Relaxed point defects in BaMgCdSe3 (Cmcm)

Each is one defect in a periodic cell, named by the atoms that it adds and removes. Nearby atoms may have rearranged, and its site needn't be the most stable one. Unless it was free, the lattice is the bulk crystal's, which may come from another functional.

One Se vacancy (Ba10Cd10Mg10Se29), relaxed in r2SCAN+rVV10:
59
Lattice="0 0 10.4853 -10.6497 -7.0838 0 21.2995 0 0" pbc="T T T"
Mg -2.166 -7.083 0.008
Mg 2.166 -7.083 0.008
Mg -6.513 -7.058 0.071
Mg 6.513 -7.058 0.071
Se -4.255 -5.229 0.522
Se 0 -5.211 0.521
Se 4.255 -5.229 0.522
Se 8.54 -5.258 0.579
Se 12.76 -5.258 0.579
Cd -9.186 -6.97 2.621
Cd 9.186 -6.97 2.621
Cd -4.368 -6.765 2.621
Cd 4.368 -6.765 2.621
Cd 0 -6.734 2.621
Ba -2.151 -3.672 2.621
Ba 2.151 -3.672 2.621
Ba 6.389 -3.646 2.621
Ba 10.65 -3.6 2.621
Ba 14.911 -3.646 2.621
Se 4.037 -1.053 2.621
Se 8.481 -1.118 2.621
Se 12.819 -1.118 2.621
Se 17.262 -1.053 2.621
Se 8.54 -5.258 4.663
Se 12.76 -5.258 4.663
Se -4.255 -5.229 4.72
Se 0 -5.211 4.722
Se 4.255 -5.229 4.72
Mg -6.513 -7.058 5.172
Mg -2.166 -7.083 5.234
Mg 2.166 -7.083 5.234
Mg 6.513 -7.058 5.172
Mg 10.65 -6.902 5.368
Se 6.346 -1.851 5.736
Se 14.954 -1.851 5.736
Se -2.044 -1.839 5.726
Se 2.044 -1.839 5.726
Se 10.65 -1.835 5.738
Se -2.153 -5.966 7.864
Se 2.153 -5.966 7.864
Se -6.425 -5.936 7.864
Se 6.425 -5.936 7.864
Se 10.65 -5.885 7.864
Ba -4.256 -3.468 7.864
Ba 0 -3.497 7.864
Ba 4.256 -3.468 7.864
Ba 8.507 -3.429 7.864
Ba 12.793 -3.429 7.864
Cd 2.115 -0.378 7.864
Cd 6.337 -0.373 7.864
Cd 10.65 -0.362 7.864
Cd 14.962 -0.373 7.864
Cd 19.185 -0.378 7.864
Se 6.346 -1.851 9.992
Se 14.954 -1.851 9.992
Se -2.044 -1.839 10.002
Se 2.044 -1.839 10.002
Se 10.65 -1.835 9.99
Mg 10.65 -6.902 10.36
